Relaxed structures: amorphous Co72Si18B10

A learned potential made each cell by melting and quenching, and DFT then relaxed it at 0 K.

A cell of the glass, with its volume free (10 B, 72 Co and 18 Si atoms), relaxed in r2SCAN:
100
Lattice="10.1245 0 0 0 10.1245 0 0 0 10.1245" pbc="T T T"
Co 8.71 5.653 0.14
Co 5.959 8.602 0.112
Co 2.771 1.472 0.348
Si 0.589 6.969 0.3
Co 6.11 0.868 0.618
Co 8.342 1.706 0.688
Co 0.483 2.094 0.739
B 8.964 3.688 0.837
Co 3.324 3.991 0.768
Co 0.709 4.519 0.752
Si 4.044 7.718 0.75
Si 10.073 9.757 0.773
Co 6.518 6.373 1.024
Co 8.669 7.833 1.267
Co 5.606 4.165 1.574
Co 4.492 2.155 1.748
Co 3.902 9.784 1.735
Co 1.946 7.777 2.032
Co 1.617 0.267 2.158
Co 7.954 4.773 2.234
Co 7.8 9.838 2.178
Co 6.972 2.451 2.324
Co 4.11 6.089 2.342
Co 1.903 2.789 2.358
Si 2.029 5.246 2.439
Co 10.01 6.287 2.473
Co 5.712 8.116 2.55
Co 9.59 1.222 2.791
Si 9.864 3.597 2.77
Si 5.708 0.433 2.895
Co 9.94 8.716 3.233
Co 3.874 3.724 3.399
Si 6.104 5.527 3.376
Co 7.822 7.116 3.463
Co 3.375 1.263 3.567
Si 3.522 7.918 3.62
Co 7.61 1.22 4.186
Si 1.273 1.692 4.31
Co 7.272 3.722 4.257
Co 1.421 6.799 4.346
Co 6.998 9.097 4.349
Co 2.037 9.45 4.342
Co 1.345 4.188 4.415
Co 5.316 2.073 4.536
Co 9.261 5.094 4.53
B 9.577 7.086 4.45
Co 4.72 9.463 4.63
Si 3.388 5.554 4.678
Co 5.225 6.967 4.788
Co 9.346 2.668 4.918
Co 9.699 0.203 5.037
Co 5.241 4.387 5.406
Co 8.487 8.241 5.736
Si 3.575 0.754 5.807
Co 2.809 3.005 5.804
Co 7.26 5.898 5.817
Si 0.763 8.447 5.92
B 8.283 4.135 6.136
Co 3.129 7.796 6.109
Co 7.096 2.452 6.246
Si 7.768 0.295 6.352
Co 1.43 0.724 6.403
Co 1.99 5.501 6.452
Co 9.874 6.428 6.459
Si 5.502 8.366 6.534
Co 0.242 3.982 6.728
Si 4.946 2.649 6.925
Si 4.787 6.066 6.922
Co 5.531 0.452 7.107
Co 9.423 1.745 7.11
B 7.999 7.064 7.219
B 1.37 2.429 7.383
B 8.031 3.302 7.734
Co 9.736 9.517 7.674
Co 6.196 4.334 7.778
Si 2.599 9.525 7.835
Co 3.228 1.655 7.938
Co 3.576 4.283 7.914
Co 8.479 5.19 7.948
Co 7.245 8.838 7.879
B 2.945 6.243 8.013
Co 1.461 7.585 8.06
Co 7.363 1.551 8.544
Co 6.431 6.633 8.515
Co 4.099 7.826 8.498
Co 0.679 5.424 8.577
Co 9.204 7.508 8.743
Co 1.055 0.982 8.842
B 6.127 0.011 8.948
Co 9.547 3.163 9.045
B 9.269 0.984 9.115
Co 1.846 3.368 9.137
Co 4.196 0.011 9.43
Co 4.929 2.626 9.482
Si 4.984 5.2 9.674
B 7.561 7.584 9.82
Co 7.179 3.74 9.917
Co 8.112 9.655 9.85
Co 2.711 6.124 9.993
Co 2.079 9.003 10.109

A cell of the glass, with its volume free (10 B, 72 Co and 18 Si atoms), relaxed in r2SCAN:
100
Lattice="10.1315 0 0 0 10.1315 0 0 0 10.1315" pbc="T T T"
Co 4.936 6.951 0.026
Co 5.701 0.528 0.181
Si 4.826 2.646 0.279
Co 7.255 2.784 0.532
Co 9.448 1.512 0.582
Co 7.111 8.673 0.583
Co 3.623 5.177 0.888
Co 1.141 5.061 0.973
Co 1.081 7.995 1.009
B 7.524 0.641 1.15
Si 7.42 5.019 1.19
B 3.16 7.518 1.2
Si 1.293 2.588 1.31
Co 9.091 6.686 1.445
Si 1.374 0.08 1.643
Co 3.775 0.697 1.666
Co 4.931 8.785 1.651
Co 9.207 9.451 1.676
Co 9.346 3.723 1.805
Co 3.428 3.036 1.969
Co 6.51 6.967 2.104
Co 5.782 1.73 2.333
Co 5.576 4.362 2.324
Co 4.222 6.585 2.558
Co 8.083 1.78 2.711
Co 2.808 8.805 2.795
Co 6.814 9.656 2.793
Co 0.16 1.533 3.066
Si 0.144 5.53 3.085
Co 1.399 3.569 3.311
Si 8.214 7.775 3.435
Co 0.35 7.851 3.447
Co 7.849 5.401 3.466
Co 2.446 1.236 3.566
Si 3.514 4.638 3.599
Si 2.363 6.832 3.792
Co 4.626 0.167 3.88
Si 6.95 3.363 3.983
Co 5.299 7.989 4.115
Co 4.642 2.624 4.164
Co 8.915 9.921 4.157
Co 9.382 3.617 4.419
Si 5.664 5.701 4.379
Si 1.086 9.698 4.542
Co 6.765 1.203 4.715
B 8.752 1.729 4.667
Co 1.655 5.111 5.048
Co 9.555 6.047 5.205
Si 3.449 8.731 5.166
Si 6.921 9.172 5.192
Si 2.56 2.839 5.297
Co 0.434 1.657 5.577
Co 7.24 6.964 5.576
Co 1.478 7.575 5.776
Co 2.719 0.552 5.924
Co 4.304 4.434 5.88
Co 7.714 4.737 5.898
Co 9.329 8.219 5.877
Si 4.801 1.259 6.064
Co 3.825 6.637 6.083
Co 6.105 3.042 6.249
Si 8.727 0.203 6.486
Co 8.268 2.401 6.611
Co 5.356 8.362 6.656
B 0.711 6.003 6.782
Co 9.923 4.043 6.908
Co 0.822 9.759 7.036
Co 2.259 4.276 7.075
Co 6.57 0.342 7.178
B 2.306 6.613 7.482
Co 2.944 8.622 7.482
Co 1.921 2.073 7.575
B 5.53 4.34 7.646
Co 8.856 6.194 7.623
Co 6.09 6.296 7.653
Co 7.749 8.349 7.721
Co 9.843 1.419 8.078
Co 4.189 2.901 8.074
Co 4.275 0.5 8.169
Co 7.532 4.211 8.187
B 4.224 7.289 8.158
Co 0.565 7.728 8.183
B 2.277 0.167 8.377
Co 3.878 5.367 8.366
Co 6.396 2.169 8.53
Co 1.041 5.356 8.627
Co 5.633 8.803 8.887
B 8.587 2.641 9.085
Co 7.989 0.321 9.238
Co 0.504 3.118 9.356
Si 2.616 3.82 9.516
Co 2.504 6.982 9.549
Co 7.323 6.598 9.611
Co 0.665 9.905 9.57
Co 5.696 4.637 9.721
Si 9.119 8.265 9.719
Co 9.089 4.788 9.752
Co 2.661 1.555 9.887
B 0.191 6.526 9.938
Co 3.248 9.221 10.008

A cell of the glass, with its volume free (10 B, 72 Co and 18 Si atoms), relaxed in r2SCAN:
100
Lattice="10.1269 0 0 0 10.1269 0 0 0 10.1269" pbc="T T T"
Co 0.168 5.743 0.502
Co 7.572 8.645 0.452
Co 1.312 1.054 0.573
Co 2.265 7.55 0.803
B 0.973 9.19 0.879
Co 0.291 3.329 1.012
Co 2.257 4.933 1.01
Co 4.924 8.594 1.215
B 9.391 9.115 1.402
Co 6.722 2.508 1.518
Co 4.627 4.085 1.527
Co 8.269 4.508 1.514
Co 6.264 6.294 1.573
Si 2.925 9.898 1.556
Si 6.63 0.049 1.743
Co 8.798 0.88 1.7
Co 4.752 1.289 1.739
Si 8.602 6.857 1.818
Co 2.805 2.575 1.862
Co 3.991 6.364 1.992
Co 0.413 7.782 2.482
B 1.964 6.411 2.578
Co 0.813 10.041 2.81
Co 0.153 5.329 2.916
Co 0.854 2.27 2.969
Co 2.921 8.273 3.091
Co 8.09 8.761 3.052
Co 2.559 4.49 3.282
Si 9.098 3.478 3.421
Co 6.868 3.636 3.504
Co 5.716 7.616 3.515
Co 4.978 9.78 3.456
Co 4.616 2.737 3.642
Co 2.939 0.797 3.653
Co 5.106 5.069 3.66
Co 7.569 5.912 3.67
Co 6.883 1.077 3.76
Si 9.124 0.822 3.894
B 9.377 6.986 4.083
Si 3.624 6.629 4.403
Co 1.303 6.678 4.578
Si 1.857 9.229 4.78
Co 9.862 8.887 4.881
B 6.279 2.473 4.985
Co 0.821 3.783 4.959
Si 2.834 2.52 5.115
Co 0.813 1.291 5.158
Co 7.808 7.688 5.279
Co 4.745 1.086 5.396
Co 8.321 2.544 5.386
Co 6.277 9.333 5.445
Co 3.156 4.743 5.538
Co 9.212 5.325 5.456
Co 4.011 8.637 5.468
Co 5.647 6.364 5.555
Si 7.13 4.629 5.984
B 9.798 7.128 6.016
Si 8.433 0.069 6.092
Co 5.101 3.597 6.051
Co 2.691 0.377 6.468
Si 1.349 5.517 6.603
Co 1.487 8.017 6.711
Si 6.408 1.299 6.865
Si 9.683 3.47 7.011
Co 1.875 3.022 7.129
Co 3.52 6.625 7.111
Co 0.372 0.497 7.293
Co 7.614 6.738 7.302
Co 5.476 7.848 7.296
Co 9.466 8.589 7.41
B 3.247 8.668 7.394
Co 4.79 9.973 7.646
Co 4.293 2.097 7.787
Co 5.577 5.406 7.755
Co 8.398 1.625 7.869
Si 3.592 4.362 7.866
Co 9.83 6.19 7.958
Co 7.192 9.34 7.969
Co 6.622 3.203 8.064
B 7.431 5.06 8.321
Si 2.242 1.194 8.505
B 8.319 7.925 8.811
Co 0.31 2.248 8.936
Co 1.931 6.582 8.85
Co 1.678 9.138 8.943
Si 1.053 4.426 8.956
Co 8.904 4.133 9.117
Co 3.865 8.112 9.182
Co 6.052 7.117 9.413
B 5.639 9.179 9.445
Co 9.337 0.069 9.517
Co 6.469 0.905 9.561
Co 2.786 3.103 9.658
Co 4.096 5.735 9.741
Co 3.926 0.473 9.797
Co 8.126 6.253 9.821
Si 5.07 2.691 9.868
Co 9.983 7.911 9.931
Si 8.353 2.297 10.118
Co 6.42 4.563 10.062

A cell of the glass, with its volume free (10 B, 72 Co and 18 Si atoms), relaxed in r2SCAN:
100
Lattice="10.1065 0 0 0 10.1065 0 0 0 10.1065" pbc="T T T"
Co 4.526 9.712 0.102
Co 1.213 4.624 0.295
Co 6.431 0.942 0.629
Si 3.594 3.817 0.795
Co 6.19 3.67 0.873
Co 8.627 4.799 0.902
Co 6.316 8.086 0.893
Si 2.387 6.549 1.16
Co 0.382 8.981 1.178
Co 8.222 2.369 1.265
Si 0.011 1.104 1.426
Co 2.576 10.099 1.474
Co 1.984 2.357 1.617
Si 8.704 7.589 1.609
Co 4.526 1.727 1.787
Co 3.939 8.218 1.83
Co 4.506 5.791 1.853
Si 0.015 3.615 2.029
Co 6.983 5.99 1.989
Co 0.284 6.087 2.233
Co 8.252 9.958 2.184
Co 5.674 9.694 2.471
Co 2.248 4.682 2.616
B 5.519 7.371 2.799
Co 1.761 8.041 2.82
Si 5.34 4.002 2.869
Si 6.754 1.744 2.954
B 2.945 1.142 3.09
Co 7.693 3.907 3.171
Co 0.957 0.166 3.426
Co 7.301 8.064 3.354
Co 9.129 1.847 3.499
Co 3.506 2.923 3.663
Si 8.52 6.053 3.791
Co 9.725 8.108 3.78
Si 1.237 2.495 3.856
Co 3.298 9.416 3.855
Co 3.72 7.123 3.97
B 9.247 10.013 4.112
Co 4.873 0.996 4.168
Co 10.093 4.341 4.177
Co 6.068 5.875 4.228
Si 1.537 6.149 4.249
Co 3.852 5.003 4.619
Co 5.457 8.695 4.618
Co 7.432 0.137 4.714
Co 5.783 3.314 4.911
Co 2.455 1.076 5.25
Si 7.991 2.446 5.314
Co 1.793 8.345 5.413
B 4.035 2.388 5.49
Co 8.08 4.676 5.622
Co 10.062 1.248 5.733
Co 9.977 6.35 5.725
Co 7.61 7.422 5.676
Co 1.99 3.578 5.775
Co 9.648 9.067 6.015
Si 5.861 1.164 6.109
B 10.102 4.239 6.144
Co 4.762 7.148 6.166
Co 4.012 9.783 6.347
Co 2.521 5.967 6.405
Co 4.252 4.038 6.65
Co 6.215 5.36 6.667
Co 6.324 9.109 6.793
Co 6.567 3.019 7.131
Co 7.96 0.792 7.224
Co 3.422 1.897 7.325
Co 8.985 3.074 7.342
Co 1.636 10.028 7.29
Si 8.576 6.154 7.524
Co 0.775 7.524 7.531
Co 3.133 8.015 7.587
Co 1.159 2.428 7.664
Co 0.633 4.912 7.868
Co 8.427 8.405 7.88
B 9.878 1.059 7.984
Co 4.425 5.741 8.119
Co 5.448 0.909 8.31
Co 6.226 7.283 8.275
B 4.839 8.913 8.276
B 3.421 0.012 8.446
Co 2.83 3.984 8.544
Co 7.393 4.595 8.789
Si 2.284 6.226 8.845
Co 5.089 3.339 8.929
Si 0.107 9.099 8.968
Si 7.369 2.319 9.129
B 9.355 5.045 9.219
Si 6.881 9.389 9.166
Co 1.223 0.875 9.64
Co 9.74 2.941 9.557
Co 8.761 0.561 9.656
Co 3.494 1.712 9.703
B 1.71 2.808 9.683
Co 7.992 6.799 9.748
Co 2.254 8.653 9.695
Co 4.227 7.315 9.793
Co 0.235 6.812 9.878
Si 5.882 5.756 10.065
